Relaxed structures: I41md NbAs(001) on Fm-3m Rh(111)

5 cells of NbAs(001) on 9 of Rh(111), with [1-10] along [1-21]; the film is strained by −1.1% and −4.9% in the plane and +3.5% along its normal. The learned potential PET-MAD placed the film on the substrate, for up to three pairs of terminations. DFT then relaxed up to 6 Å on each side of the interface, with the rest of the substrate held and the rest of the film rigid, and the same atoms of each slab alone.

The interface (20 As, 20 Nb and 54 Rh atoms), relaxed in r2SCAN+rVV10:
94
Lattice="0 4.6473 0 -12.074 -2.3237 0 0 0 38.4" pbc="T T F"
Rh -10.73 -1.55 7.632
Rh -12.072 0.774 7.632
Rh -9.389 0.774 7.632
Rh -6.706 0.774 7.632
Rh -4.022 0.774 7.632
Rh -1.339 0.774 7.632
Rh -8.047 3.098 7.632
Rh -5.364 3.098 7.632
Rh -2.681 3.098 7.632
Rh -9.39 -0.777 9.771
Rh -6.707 -0.777 9.771
Rh -10.732 1.547 9.771
Rh -8.049 1.547 9.771
Rh -5.365 1.547 9.771
Rh -2.682 1.547 9.771
Rh 0.001 1.547 9.771
Rh -4.024 3.87 9.771
Rh -1.341 3.87 9.771
Rh -12.068 -2.319 11.934
Rh -10.727 0.005 11.934
Rh -8.043 0.005 11.934
Rh -5.36 0.005 11.934
Rh -2.677 0.005 11.934
Rh -9.385 2.328 11.934
Rh -6.702 2.328 11.934
Rh -4.019 2.328 11.934
Rh -1.336 2.328 11.934
Rh -10.726 -1.545 14.139
Rh -8.043 -1.538 14.117
Rh -12.071 0.781 14.132
Rh -9.384 0.781 14.128
Rh -6.707 0.785 14.119
Rh -4.016 0.78 14.133
Rh -1.336 0.787 14.12
Rh -5.361 3.104 14.133
Rh -2.672 3.108 14.116
Rh -12.07 -0.759 16.314
Rh -9.374 -0.762 16.3
Rh -6.693 -0.756 16.306
Rh -10.726 1.547 16.29
Rh -5.37 1.549 16.285
Rh -8.047 1.571 16.299
Rh -2.679 1.567 16.303
Rh -4.008 3.873 16.28
Rh -1.325 3.894 16.303
Rh -10.722 -0.039 18.54
Rh -7.99 0.013 18.516
Rh -5.32 -0.028 18.522
Rh -2.632 0.012 18.507
Rh -12.069 2.312 18.535
Rh -9.386 2.311 18.521
Rh -6.753 2.339 18.525
Rh -4.056 2.3 18.501
Rh -1.396 2.342 18.54
Nb -8.347 -1.194 20.697
Nb -1.06 1.122 20.697
Nb -10.722 1.23 20.689
Nb -5.904 1.187 20.668
Nb -3.477 3.504 20.674
As -10.741 -1.106 21.796
As -8.306 1.137 21.782
As -3.486 1.18 21.768
As -5.908 3.508 21.762
As -1.064 3.455 21.782
Nb -9.526 0.016 23.791
Nb -4.699 0.013 23.773
Nb -11.943 2.334 23.786
Nb -7.108 2.334 23.779
Nb -2.28 2.324 23.783
As -11.943 0.01 24.827
As -7.107 0.012 24.823
As -2.285 0.004 24.823
As -9.523 2.338 24.825
As -4.697 2.335 24.82
Nb -10.733 -1.151 26.816
Nb -8.318 1.173 26.816
Nb -3.488 1.173 26.816
Nb -5.903 3.497 26.816
Nb -1.073 3.497 26.816
As -8.318 -1.15 27.852
As -10.733 1.173 27.852
As -5.904 1.173 27.852
As -1.074 1.173 27.852
As -3.489 3.497 27.852
Nb -11.94 0.017 29.848
Nb -7.11 0.017 29.848
Nb -2.281 0.017 29.848
Nb -9.525 2.34 29.848
Nb -4.696 2.34 29.848
As -9.527 0.015 30.864
As -4.698 0.015 30.864
As -11.942 2.339 30.864
As -7.113 2.339 30.864
As -2.283 2.339 30.864

The strained slab of I41md NbAs(001) alone (20 As and 20 Nb atoms), relaxed in r2SCAN+rVV10:
40
Lattice="0 4.6473 0 -12.074 -2.3237 0 0 0 23.04" pbc="T T F"
Nb -8.32 -1.127 6.498
Nb -10.727 1.198 6.498
Nb -5.9 1.199 6.497
Nb -1.076 1.198 6.497
Nb -3.486 3.521 6.499
As -10.734 -1.125 7.415
As -5.903 -1.125 7.413
As -8.314 1.197 7.415
As -3.488 1.198 7.416
As -1.07 3.521 7.414
Nb -11.939 -2.288 9.399
Nb -9.524 0.036 9.399
Nb -4.695 0.036 9.399
Nb -7.109 2.36 9.399
Nb -2.28 2.36 9.399
As -11.939 0.036 10.446
As -7.109 0.036 10.446
As -2.28 0.036 10.446
As -9.524 2.36 10.446
As -4.694 2.36 10.446
Nb -10.731 -1.125 12.427
Nb -5.901 -1.125 12.427
Nb -8.316 1.198 12.427
Nb -3.487 1.198 12.427
Nb -1.072 3.522 12.427
As -8.317 -1.125 13.463
As -10.731 1.199 13.463
As -5.902 1.199 13.463
As -1.072 1.199 13.463
As -3.487 3.522 13.463
Nb -11.938 0.042 15.458
Nb -7.109 0.042 15.458
Nb -2.279 0.042 15.458
Nb -9.523 2.365 15.458
Nb -4.694 2.365 15.458
As -11.941 -2.283 16.475
As -9.526 0.04 16.475
As -4.696 0.04 16.475
As -7.111 2.364 16.475
As -2.281 2.364 16.475
